Relaxed structures from a DFT study of an O vacancy holding one H in amorphous InGaZnO4 of low density (5.24 g/cm³)

They can include metastable forms and reference structures, such as a clean host or a free molecule. Learned potentials proposed many of the starting structures, and made any amorphous part.

A periodic cell (Ga24HIn24O95Zn24, charge -1), relaxed in HSE06:
168
Lattice="13.4899 0 0 0 13.4899 0 0 0 13.4899" pbc="T T T"
O 11.623 8.296 0.047
O 5.958 8.041 0.184
O 10.14 11.236 0.337
In 7.598 1.629 0.637
O 9.399 2.755 0.586
Zn 8.225 12.232 0.625
O 5.486 0.847 0.732
O 7.753 5.614 0.772
Ga 7.62 7.443 0.774
O 7.214 10.668 0.763
O 2.996 2.157 0.943
O 0.614 9.152 1.239
O 2.716 6.561 1.315
O 8.922 0.233 1.491
O 10.929 4.85 1.485
Zn 0.837 6.143 1.528
In 3.729 0.015 1.577
Zn 2.484 8.624 1.648
O 0.723 4.082 1.739
Ga 12.47 8.467 1.689
O 3.369 10.414 1.7
Zn 10.854 0.419 1.788
In 4.809 2.856 1.764
O 5.237 4.905 1.794
Ga 10.182 3.263 2.144
Ga 10.438 10.994 2.184
O 6.762 2.708 2.264
O 8.075 8.218 2.376
Ga 7.441 9.989 2.409
In 7.275 4.709 2.616
O 12.879 6.892 2.571
O 11.428 2.07 2.674
In 1.693 2.568 2.727
O 11.285 9.426 2.694
H 5.968 6.883 2.833
O 11.446 12.346 2.851
In 3.711 5.712 2.969
Ga 11.473 5.758 2.963
O 2.413 0.617 3.075
O 8.944 10.647 3.188
O 5.826 9.877 3.317
Ga 4.178 10.809 3.298
O 4.546 12.619 3.331
O 3.436 3.53 3.377
O 9.059 3.875 3.367
O 3.556 7.885 3.407
Zn 9.666 8.592 3.543
Ga 5.423 8.103 3.595
O 10.461 6.846 4.15
Ga 12.168 2.732 4.239
O 0.436 2.178 4.303
O 11.995 4.563 4.29
Ga 3.577 0.284 4.473
Zn 11.98 11.712 4.524
O 7.354 5.403 4.606
O 3.197 10.329 4.752
O 3.994 5.445 5.009
Zn 8.683 3.771 5.171
Zn 3.074 8.478 5.206
O 4.389 1.723 5.255
Ga 3.937 3.531 5.409
Zn 8.785 6.556 5.442
O 5.583 7.982 5.438
O 8.674 8.702 5.533
O 0.098 12.21 5.541
O 11.662 1.536 5.552
In 0.14 0.741 5.79
In 11.63 6.076 5.906
O 11.38 10.561 5.925
Zn 2.135 11.436 5.936
In 5.789 5.863 5.977
O 2.982 13.131 6.069
O 9.845 5.04 6.233
O 2.425 3.699 6.505
O 5.529 3.886 6.499
Ga 7.028 8.562 6.462
O 2.335 7.513 6.599
Ga 10.157 9.359 6.565
O 8.707 2.628 6.671
Zn 1.816 5.576 6.762
Zn 10.304 1.467 6.891
O 13.351 5.722 6.863
Zn 4.365 0.726 7.036
O 7.397 6.777 7.03
O 10.927 7.773 7.053
Zn 13.032 10.869 7.06
O 1.375 10.267 7.22
O 6.24 0.749 7.555
O 0.594 1.475 7.582
In 6.829 2.779 7.663
O 6.446 9.57 7.819
Ga 9.808 4.205 7.891
Ga 1.681 8.619 7.916
Ga 1.999 2.636 7.96
O 9.517 10.117 8.131
O 10.299 0.086 8.188
O 10.98 2.818 8.431
Zn 10.509 11.761 8.388
O 3.502 1.716 8.481
Zn 12.987 6.352 8.621
O 8.101 4.325 8.673
O 2.207 5.605 8.723
O 10.826 5.595 8.729
O 5.197 6.743 8.721
O 0.113 8.207 8.751
O 12.289 11.132 8.804
Zn 10.335 7.502 8.92
Zn 12.909 2.221 8.972
Zn 5.065 8.85 9.038
Ga 6.91 0.11 9.124
In 7.159 6.19 9.111
O 3.072 8.508 9.293
Ga 3.528 6.612 9.381
In 7.882 9.794 9.416
O 1.07 3.176 9.451
O 7.725 12.029 9.53
O 5.86 3.111 9.573
O 8.127 1.408 9.732
O 8.547 7.649 9.654
In 10.225 1.265 9.937
Ga 4.578 1.863 9.959
In 12.67 9.622 10.068
O 5.429 0.216 10.229
Zn 11.178 4.594 10.313
O 12.982 5.573 10.436
O 6.243 9.066 10.518
O 12.225 1.301 10.551
In 1.45 4.856 10.565
In 7.718 3.28 10.68
O 11.088 8.352 10.652
O 9.881 3.23 11.04
O 7.412 5.438 11.127
O 2.952 6.375 11.16
Zn 2.17 8.272 11.227
Ga 8.396 12.295 11.22
O 10.099 12.955 11.239
Zn 8.853 6.781 11.461
O 0.313 8.548 11.501
O 8.582 10.447 11.473
O 3.912 1.771 11.652
O 10.534 5.827 11.868
In 12.341 7.012 11.973
O 12.055 10.747 11.991
O 1.591 11 12.212
Ga 12.657 1.448 12.299
O 5.239 11.216 12.253
In 5.287 13.346 12.285
O 1.689 3.807 12.361
In 10.233 9.429 12.444
Zn 1.492 12.8 12.398
O 0.988 1.07 12.505
In 6.646 9.655 12.454
O 7.456 13.221 12.504
Ga 2.487 2.191 12.633
O 6.897 3.008 12.615
Ga 11.182 12.264 12.562
O 8.592 8.132 12.839
O 12.296 3.155 12.883
In 6.194 4.957 12.865
O 3.174 8.607 12.869
In 10.355 4.122 12.961
Zn 0.197 9.881 12.973
In 4.16 6.775 13.082
In 3.482 10.658 13.105
O 0.05 5.923 13.247
O 3.308 12.846 13.221
O 11.903 0.188 13.442
Ga 0.226 4.133 13.466

A periodic cell (Ga24HIn24O95Zn24, charge +1), relaxed in r2SCAN:
168
Lattice="13.4899 0 0 0 13.4899 0 0 0 13.4899" pbc="T T T"
In 4.918 2.818 0.036
O 4.751 4.901 0.035
Ga 0.138 4.149 0.063
O 11.708 8.31 0.051
O 10.118 11.189 0.321
O 5.582 0.728 0.358
In 7.576 1.558 0.592
O 9.243 2.806 0.649
Zn 8.213 12.05 0.57
O 7.179 10.427 0.656
O 3.011 2.141 0.763
Ga 7.685 7.393 0.839
O 7.764 5.561 0.988
O 0.619 9.113 1.366
O 8.801 0.13 1.458
In 3.861 0.197 1.495
O 2.67 6.556 1.538
O 10.73 4.879 1.576
Zn 0.801 6.138 1.635
O 6.241 2.864 1.718
Zn 10.706 0.45 1.83
O 0.669 4.095 1.809
H 5.393 7.781 1.833
Ga 12.447 8.444 1.756
O 3.391 10.369 1.832
Zn 2.402 8.66 2.028
Ga 10.426 10.986 2.195
Ga 9.863 3.392 2.264
Ga 7.377 9.978 2.408
O 7.932 8.154 2.474
In 6.778 4.59 2.604
O 12.825 6.868 2.649
In 1.875 2.676 2.672
O 11.205 9.385 2.702
O 11.038 2.115 2.816
O 11.386 12.38 2.851
O 2.53 0.729 2.999
Ga 11.401 5.77 3.016
O 8.887 10.66 3.118
O 4.645 12.727 3.271
In 3.505 5.799 3.352
Ga 5.395 8.009 3.388
O 5.858 9.911 3.419
Ga 4.282 10.91 3.354
O 8.559 3.893 3.455
O 3.408 3.744 3.579
O 3.447 7.939 3.611
Zn 9.6 8.567 3.576
O 5.672 5.939 3.683
O 0.458 2.158 4.139
Ga 12.181 2.652 4.176
O 10.407 6.831 4.218
O 11.906 4.492 4.293
Ga 3.657 0.384 4.411
Zn 11.992 11.843 4.537
O 3.342 10.531 4.866
Zn 8.941 3.541 5.196
O 4.509 1.738 5.298
O 5.519 8.082 5.322
Zn 3.349 8.704 5.414
Ga 3.903 3.517 5.458
O 3.539 5.541 5.475
O 8.7 8.863 5.496
O 0.12 12.251 5.524
O 11.802 1.484 5.556
In 0.413 0.804 5.748
In 11.745 5.931 5.939
Zn 9.134 6.783 5.897
O 11.465 10.609 5.926
Zn 2.088 11.563 5.877
O 2.734 13.39 5.948
O 5.67 4.001 6.218
O 9.862 4.956 6.211
In 5.436 6.076 6.152
Ga 7.005 8.657 6.267
Ga 10.217 9.45 6.536
O 2.454 3.522 6.644
O 8.803 2.519 6.724
Zn 1.982 5.586 6.702
O 0.033 5.803 6.828
O 7.38 6.801 6.804
O 2.586 7.709 6.788
Zn 10.496 1.382 6.905
O 10.753 7.689 6.925
Zn 4.287 0.771 7.038
Zn 13.085 11.01 7.093
O 1.457 10.484 7.322
In 6.793 2.788 7.507
O 6.185 0.756 7.565
O 0.546 1.419 7.666
O 6.446 9.551 7.725
Ga 9.819 4.127 7.897
Ga 1.752 8.817 7.95
Ga 1.986 2.507 8.079
O 9.63 10.123 8.147
O 10.233 0.058 8.209
O 5.15 6.61 8.434
O 11.011 2.772 8.457
Zn 10.591 11.776 8.465
O 3.46 1.542 8.604
O 8.062 4.332 8.555
Zn 13.401 6.391 8.641
O 10.826 5.531 8.683
O 2.083 5.734 8.738
O 0.168 8.315 8.717
Zn 10.513 7.455 8.885
Zn 5.055 8.927 8.944
O 12.359 11.183 8.855
Zn 12.909 2.222 9.034
In 7.184 6.261 8.955
Ga 6.89 0.099 9.118
Ga 3.527 6.662 9.31
In 7.936 9.723 9.292
O 5.843 3.124 9.446
O 3.155 8.572 9.381
O 8.664 7.613 9.505
O 7.623 11.954 9.495
O 1.118 3.111 9.584
O 8.113 1.349 9.775
In 10.21 1.236 9.953
Ga 4.602 1.893 9.985
In 12.725 9.656 10.113
O 5.421 0.245 10.297
Zn 11.229 4.593 10.291
O 6.332 8.79 10.346
O 13.038 5.585 10.408
In 7.715 3.285 10.528
O 12.189 1.318 10.6
In 1.518 4.845 10.615
O 11.134 8.306 10.64
O 9.857 3.239 11.038
O 7.536 5.49 10.96
Ga 8.474 12.137 11.114
O 10.165 12.816 11.14
O 3.099 6.331 11.151
Zn 2.249 8.338 11.207
Zn 9.024 6.842 11.31
O 8.609 10.283 11.37
O 0.379 8.511 11.506
O 3.878 2.244 11.648
O 10.582 5.791 11.877
In 12.394 6.992 11.965
O 12.097 10.714 12.027
O 5.187 10.847 12.14
In 5.423 12.904 12.183
In 6.694 9.374 12.305
O 1.589 10.912 12.328
Ga 12.581 1.415 12.352
O 1.549 3.811 12.414
O 7.537 12.98 12.432
O 0.915 0.949 12.457
Ga 2.279 2.159 12.516
O 6.845 3.06 12.469
In 10.276 9.399 12.458
Zn 1.509 12.705 12.461
Ga 11.19 12.227 12.571
In 6.627 5.227 12.756
O 8.657 8.03 12.867
O 3.15 8.569 12.894
O 12.236 3.108 13.003
In 10.332 4.08 12.988
Zn 0.206 9.764 13.057
In 3.892 6.729 13.248
O 6.094 7.418 13.172
O 3.403 12.775 13.18
O 0.021 5.942 13.337
In 3.466 10.581 13.261
O 11.775 0.195 13.487

A periodic cell (Ga24HIn24O95Zn24, charge +1), relaxed in HSE06:
168
Lattice="13.4899 0 0 0 13.4899 0 0 0 13.4899" pbc="T T T"
In 4.917 2.831 0.007
Ga 0.137 4.139 0.044
O 11.706 8.31 0.047
O 5.587 0.746 0.343
O 10.119 11.188 0.329
In 7.562 1.585 0.618
O 9.223 2.832 0.649
Zn 8.211 12.058 0.571
O 3.022 2.158 0.749
O 7.191 10.418 0.665
Ga 7.674 7.406 0.834
O 7.733 5.576 0.984
O 0.611 9.117 1.373
In 3.879 0.226 1.487
O 8.785 0.153 1.452
O 2.683 6.547 1.544
O 10.724 4.877 1.584
Zn 0.81 6.117 1.616
O 6.219 2.891 1.702
Zn 10.697 0.438 1.847
O 0.683 4.075 1.781
H 5.43 7.767 1.839
Ga 12.446 8.437 1.751
O 3.4 10.357 1.83
Zn 2.398 8.662 2.032
Ga 10.422 10.973 2.198
Ga 9.854 3.396 2.262
Ga 7.38 9.973 2.415
O 7.948 8.157 2.466
In 6.784 4.596 2.596
O 12.832 6.859 2.631
In 1.871 2.68 2.68
O 11.199 9.372 2.695
O 11.017 2.117 2.821
O 11.381 12.363 2.857
O 2.566 0.76 2.99
Ga 11.418 5.761 3.013
O 8.883 10.669 3.116
O 4.644 12.731 3.249
Ga 4.286 10.915 3.346
O 8.543 3.881 3.45
In 3.519 5.801 3.359
Ga 5.396 8.009 3.395
O 5.856 9.909 3.415
O 3.368 3.762 3.599
O 3.458 7.928 3.606
Zn 9.605 8.546 3.575
O 5.666 5.92 3.666
O 0.439 2.127 4.121
Ga 12.171 2.649 4.169
O 10.434 6.816 4.228
O 11.918 4.488 4.291
Ga 3.681 0.396 4.403
Zn 12.003 11.816 4.54
O 3.336 10.528 4.845
Zn 8.931 3.556 5.197
O 4.518 1.752 5.297
O 5.54 8.063 5.319
Zn 3.341 8.704 5.398
Ga 3.902 3.523 5.464
O 3.551 5.552 5.481
O 8.707 8.85 5.504
O 0.122 12.262 5.527
O 11.785 1.5 5.56
In 0.366 0.805 5.743
In 11.743 5.931 5.926
Zn 9.142 6.781 5.921
O 11.475 10.591 5.936
Zn 2.108 11.571 5.881
O 2.788 13.373 5.937
O 5.663 4.01 6.241
O 9.873 4.949 6.217
In 5.431 6.077 6.172
Ga 7.011 8.646 6.273
Ga 10.219 9.442 6.544
O 2.454 3.531 6.641
O 8.775 2.522 6.717
Zn 1.976 5.591 6.697
O 0.018 5.826 6.816
O 7.376 6.792 6.811
O 2.579 7.728 6.785
Zn 10.462 1.384 6.906
O 10.751 7.684 6.932
Zn 4.3 0.748 7.035
Zn 13.101 11.005 7.104
O 1.476 10.498 7.329
In 6.781 2.786 7.509
O 6.194 0.756 7.58
O 0.558 1.41 7.646
O 6.455 9.544 7.725
Ga 9.81 4.121 7.904
Ga 1.766 8.834 7.956
Ga 1.99 2.503 8.064
O 9.617 10.123 8.141
O 10.249 0.057 8.218
O 10.998 2.768 8.455
O 5.16 6.596 8.458
Zn 10.594 11.77 8.463
O 3.466 1.548 8.593
O 8.052 4.319 8.559
Zn 13.428 6.419 8.632
O 10.783 5.526 8.701
O 2.087 5.749 8.735
O 0.187 8.339 8.729
Zn 10.485 7.447 8.892
O 12.357 11.162 8.861
Zn 12.914 2.195 9.024
In 7.191 6.24 8.955
Zn 5.061 8.956 8.962
Ga 6.894 0.101 9.132
Ga 3.529 6.668 9.316
In 7.935 9.731 9.295
O 3.165 8.574 9.38
O 1.11 3.129 9.546
O 5.857 3.095 9.451
O 8.637 7.612 9.512
O 7.632 11.958 9.497
O 8.12 1.339 9.802
In 10.211 1.235 9.952
Ga 4.601 1.878 9.981
In 12.711 9.647 10.123
O 5.416 0.232 10.305
Zn 11.222 4.608 10.299
O 13.041 5.605 10.399
O 6.333 8.857 10.36
In 7.716 3.273 10.536
O 12.181 1.325 10.602
In 1.505 4.846 10.591
O 11.131 8.3 10.645
O 9.851 3.239 11.043
O 7.532 5.482 10.96
O 3.076 6.335 11.143
Ga 8.478 12.132 11.115
Zn 2.24 8.329 11.212
O 10.159 12.827 11.158
Zn 9.02 6.836 11.319
O 8.625 10.283 11.371
O 0.368 8.515 11.508
O 3.872 2.239 11.636
O 10.586 5.781 11.894
In 12.391 6.992 11.968
O 12.082 10.709 12.03
O 5.184 10.854 12.181
In 5.425 12.9 12.188
In 6.696 9.394 12.315
O 1.599 10.916 12.348
O 0.922 0.953 12.444
Ga 12.586 1.403 12.35
O 1.528 3.804 12.377
O 7.524 12.948 12.428
Ga 2.28 2.169 12.513
O 6.846 3.074 12.471
In 10.275 9.396 12.464
Zn 1.541 12.715 12.469
Ga 11.183 12.223 12.575
In 6.627 5.236 12.749
O 8.662 8.031 12.87
O 3.156 8.566 12.891
O 12.234 3.094 13.004
In 10.34 4.063 12.984
Zn 0.207 9.771 13.057
In 3.89 6.734 13.246
O 6.094 7.434 13.168
O 3.419 12.774 13.203
O 0.008 5.928 13.329
In 3.463 10.576 13.271
O 4.739 4.906 13.445
O 11.788 0.183 13.483

A periodic cell (Ga24HIn24O95Zn24, charge +1), relaxed in r2SCAN:
168
Lattice="13.4899 0 0 0 13.4899 0 0 0 13.4899" pbc="T T T"
In 4.837 2.823 0.05
Ga 0.148 4.134 0.049
O 5.901 7.721 0.009
O 11.588 8.255 0.048
O 10.092 11.195 0.337
O 5.547 0.79 0.492
O 9.273 2.815 0.543
In 7.587 1.584 0.571
Zn 8.231 12.132 0.569
O 7.153 10.563 0.69
O 2.952 2.144 0.758
Ga 7.539 7.441 0.863
O 7.966 5.674 1.03
O 0.554 9.105 1.304
O 2.638 6.558 1.433
In 3.771 0.159 1.492
O 8.824 0.189 1.484
O 6.399 3.301 1.454
O 10.781 4.821 1.561
Zn 0.767 6.157 1.581
Ga 12.393 8.416 1.714
O 3.272 10.452 1.735
Zn 10.769 0.396 1.811
O 0.664 4.111 1.798
Zn 2.419 8.65 1.788
Ga 9.989 3.262 2.169
Ga 10.4 10.936 2.196
Ga 7.308 10.056 2.411
O 12.801 6.857 2.625
O 7.574 8.162 2.571
O 11.255 2.068 2.684
In 1.854 2.696 2.683
O 11.152 9.329 2.692
In 7.076 4.765 2.778
O 5.543 6.215 2.813
O 11.344 12.327 2.868
O 2.47 0.732 2.998
Ga 11.393 5.742 3.014
In 3.522 5.835 3.221
O 8.872 10.548 3.155
O 5.724 9.873 3.298
Ga 4.142 10.871 3.293
O 4.562 12.687 3.266
O 8.635 3.457 3.37
O 3.607 8.004 3.428
Ga 5.574 7.983 3.446
O 3.415 3.776 3.529
Zn 9.537 8.576 3.638
O 0.496 2.219 4.212
Ga 12.208 2.67 4.166
O 10.323 6.802 4.162
O 11.837 4.483 4.322
Ga 3.606 0.373 4.403
H 7.579 5.672 4.396
Zn 11.922 11.825 4.573
O 3.234 10.478 4.813
Zn 9.051 3.414 5.141
O 4.447 1.753 5.268
O 5.616 7.956 5.334
Zn 3.301 8.625 5.266
Ga 3.896 3.557 5.402
O 3.603 5.61 5.362
Zn 8.708 6.41 5.441
O 11.76 1.455 5.493
O 8.696 8.694 5.537
O 0.072 12.235 5.527
In 0.379 0.781 5.74
Zn 2.047 11.545 5.858
O 2.707 13.368 5.945
In 11.617 5.994 6.003
O 11.37 10.616 5.962
O 5.622 4.028 6.223
O 9.786 4.923 6.17
In 5.315 6.092 6.443
Ga 7.045 8.539 6.391
O 2.478 3.633 6.626
Zn 1.952 5.63 6.642
Ga 10.203 9.337 6.558
O 8.784 2.515 6.747
O 2.623 7.71 6.745
O 13.484 5.827 6.762
Zn 10.501 1.358 6.891
Zn 4.249 0.789 7.02
O 7.332 6.722 6.964
O 10.966 7.746 7.042
Zn 13.046 10.967 7.086
O 1.426 10.47 7.301
O 6.149 0.756 7.533
In 6.763 2.792 7.486
O 0.539 1.496 7.615
O 6.421 9.498 7.782
Ga 9.762 4.089 7.86
Ga 1.781 8.818 7.928
Ga 1.971 2.59 8.037
O 9.542 10.069 8.126
O 10.244 0.018 8.175
O 10.997 2.747 8.41
Zn 10.524 11.711 8.356
O 3.432 1.6 8.57
O 8.036 4.311 8.597
O 10.772 5.505 8.611
Zn 13.379 6.418 8.573
O 5.117 6.558 8.573
O 2.057 5.752 8.713
O 0.233 8.315 8.751
O 12.299 11.161 8.833
Zn 10.444 7.426 8.905
Zn 12.894 2.241 9.01
Zn 5.031 8.96 9.032
Ga 6.859 0.091 9.085
In 7.174 6.209 9.104
O 5.83 3.118 9.426
Ga 3.461 6.682 9.365
O 3.142 8.595 9.387
In 7.908 9.703 9.357
O 7.591 11.952 9.497
O 1.093 3.145 9.557
O 8.629 7.586 9.625
O 8.114 1.315 9.726
In 10.212 1.209 9.912
Ga 4.579 1.9 9.963
In 12.696 9.644 10.086
Zn 11.184 4.611 10.233
O 5.396 0.249 10.268
O 12.976 5.62 10.353
O 6.297 8.787 10.433
In 7.719 3.238 10.506
O 12.19 1.291 10.559
In 1.441 4.879 10.602
O 11.097 8.332 10.633
O 9.874 3.232 10.994
O 7.496 5.416 11.146
Ga 8.428 12.191 11.115
O 2.984 6.391 11.169
Zn 2.178 8.34 11.249
O 10.123 12.853 11.175
Zn 8.918 6.822 11.446
O 8.577 10.337 11.397
O 0.318 8.53 11.524
O 3.869 2.14 11.656
O 10.544 5.812 11.842
In 12.346 7.006 11.945
O 12.069 10.712 12.033
O 5.198 10.95 12.114
O 1.585 10.915 12.229
In 5.399 13.025 12.205
Ga 12.564 1.394 12.315
O 0.896 0.941 12.408
O 6.836 2.801 12.382
O 1.553 3.815 12.385
In 10.23 9.4 12.441
In 6.657 9.453 12.372
Zn 1.494 12.706 12.367
O 7.51 13.058 12.447
Ga 2.251 2.151 12.485
Ga 11.164 12.221 12.566
In 10.393 4.097 12.939
O 8.532 8.111 12.915
O 12.259 3.089 12.967
In 6.833 4.821 13.041
O 3.09 8.578 12.952
Zn 0.181 9.824 13.034
O 4.783 4.875 13.133
O 3.379 12.82 13.132
In 3.968 6.732 13.187
In 3.464 10.614 13.165
O 13.466 5.919 13.291
O 11.796 0.172 13.474

A periodic cell (Ga24HIn24O95Zn24, charge +1), relaxed in HSE06:
168
Lattice="13.4899 0 0 0 13.4899 0 0 0 13.4899" pbc="T T T"
Ga 0.12 4.134 0.023
O 11.599 8.264 0.046
In 4.904 2.842 0.056
O 10.087 11.205 0.332
O 5.592 0.782 0.433
Zn 8.206 12.139 0.545
O 9.33 2.746 0.585
O 7.179 10.503 0.663
In 7.559 1.676 0.758
O 3.002 2.175 0.761
Ga 7.585 7.4 0.847
O 7.867 5.593 0.941
O 0.544 9.133 1.326
In 3.836 0.215 1.486
O 8.775 0.179 1.514
O 2.597 6.586 1.479
O 10.751 4.849 1.572
Zn 0.738 6.111 1.602
O 6.259 3.103 1.698
Ga 12.395 8.423 1.714
Zn 10.734 0.406 1.819
O 0.663 4.074 1.763
O 3.289 10.418 1.75
Zn 2.379 8.667 1.877
Ga 10.017 3.278 2.193
Ga 10.391 10.941 2.185
Ga 7.311 10.022 2.387
O 7.546 8.131 2.529
O 12.787 6.867 2.628
O 11.251 2.067 2.721
In 1.859 2.694 2.682
In 7.029 4.716 2.708
O 11.159 9.345 2.685
O 5.53 6.203 2.81
O 11.326 12.326 2.868
O 2.528 0.759 2.986
Ga 11.385 5.753 3.024
O 8.865 10.524 3.129
In 3.524 5.834 3.238
O 4.587 12.694 3.244
O 5.729 9.855 3.274
Ga 4.166 10.883 3.289
O 8.634 3.482 3.354
O 3.608 7.987 3.45
Ga 5.572 7.967 3.447
O 3.359 3.801 3.564
Zn 9.575 8.602 3.671
O 0.491 2.19 4.196
Ga 12.216 2.683 4.181
O 10.315 6.8 4.171
O 11.864 4.5 4.319
Ga 3.647 0.385 4.396
H 7.541 5.634 4.351
Zn 11.956 11.798 4.551
O 3.249 10.485 4.798
Zn 8.991 3.39 5.137
O 4.464 1.766 5.275
O 5.642 7.947 5.324
Zn 3.298 8.639 5.268
Ga 3.895 3.558 5.417
O 3.617 5.614 5.376
Zn 8.698 6.349 5.387
O 11.763 1.496 5.527
O 8.721 8.731 5.538
O 0.089 12.252 5.517
In 0.345 0.788 5.74
O 11.412 10.586 5.941
Zn 2.075 11.557 5.861
O 2.775 13.351 5.935
In 11.607 5.982 6.014
O 9.795 4.892 6.162
O 5.611 4.03 6.268
In 5.325 6.092 6.432
Ga 7.073 8.538 6.363
O 2.468 3.624 6.623
Zn 1.943 5.623 6.638
Ga 10.226 9.344 6.566
O 8.754 2.5 6.744
O 2.605 7.72 6.734
O 13.468 5.832 6.763
Zn 10.474 1.36 6.905
O 7.349 6.713 6.918
Zn 4.266 0.769 7.025
O 10.989 7.748 7.034
Zn 13.066 10.958 7.081
O 1.447 10.477 7.296
In 6.749 2.794 7.519
O 6.159 0.765 7.569
O 0.56 1.459 7.614
O 6.445 9.487 7.754
Ga 9.748 4.072 7.86
Ga 1.79 8.828 7.925
Ga 1.975 2.575 8.029
O 9.565 10.09 8.12
O 10.241 0.03 8.203
O 10.98 2.745 8.43
Zn 10.552 11.728 8.391
O 3.444 1.608 8.57
O 8.025 4.282 8.597
O 10.731 5.495 8.62
Zn 13.405 6.439 8.57
O 5.135 6.56 8.557
O 2.07 5.756 8.707
O 0.256 8.333 8.768
O 12.32 11.14 8.835
Zn 10.452 7.425 8.884
Zn 12.898 2.198 9.007
In 7.214 6.208 9.024
Zn 5.051 8.973 9.014
Ga 6.861 0.095 9.119
In 7.922 9.717 9.323
Ga 3.476 6.68 9.35
O 3.161 8.589 9.369
O 5.839 3.09 9.472
O 1.077 3.158 9.519
O 7.602 11.95 9.481
O 8.631 7.608 9.57
O 8.102 1.314 9.798
In 10.198 1.221 9.932
Ga 4.569 1.881 9.981
In 12.688 9.635 10.097
Zn 11.171 4.623 10.243
O 5.383 0.229 10.289
O 12.982 5.636 10.351
O 6.318 8.843 10.41
O 12.173 1.305 10.578
In 7.697 3.239 10.563
In 1.433 4.871 10.572
O 11.104 8.313 10.643
O 9.838 3.243 11.008
O 7.503 5.48 11.03
O 2.974 6.379 11.148
Ga 8.451 12.152 11.094
Zn 2.178 8.355 11.211
O 10.134 12.838 11.161
Zn 8.968 6.853 11.384
O 8.608 10.303 11.37
O 0.318 8.538 11.528
O 3.879 2.183 11.664
O 10.548 5.796 11.861
In 12.35 7.003 11.954
O 12.056 10.711 12.034
O 5.189 10.905 12.168
In 5.421 12.97 12.208
Ga 12.57 1.407 12.329
O 1.585 10.949 12.27
O 0.912 0.982 12.433
O 1.521 3.822 12.355
In 6.672 9.423 12.35
In 10.244 9.408 12.446
Zn 1.533 12.748 12.409
O 7.507 12.973 12.407
Ga 2.277 2.191 12.514
O 6.856 3.038 12.507
Ga 11.162 12.227 12.563
In 6.627 5.164 12.832
In 10.326 4.083 12.946
O 8.564 8.091 12.909
O 3.109 8.588 12.901
O 12.222 3.105 12.955
Zn 0.187 9.834 13.036
O 4.662 4.883 13.225
In 3.842 6.727 13.202
In 3.444 10.614 13.195
O 3.412 12.816 13.169
O 13.456 5.921 13.301
O 5.971 7.502 13.329
O 11.797 0.173 13.469
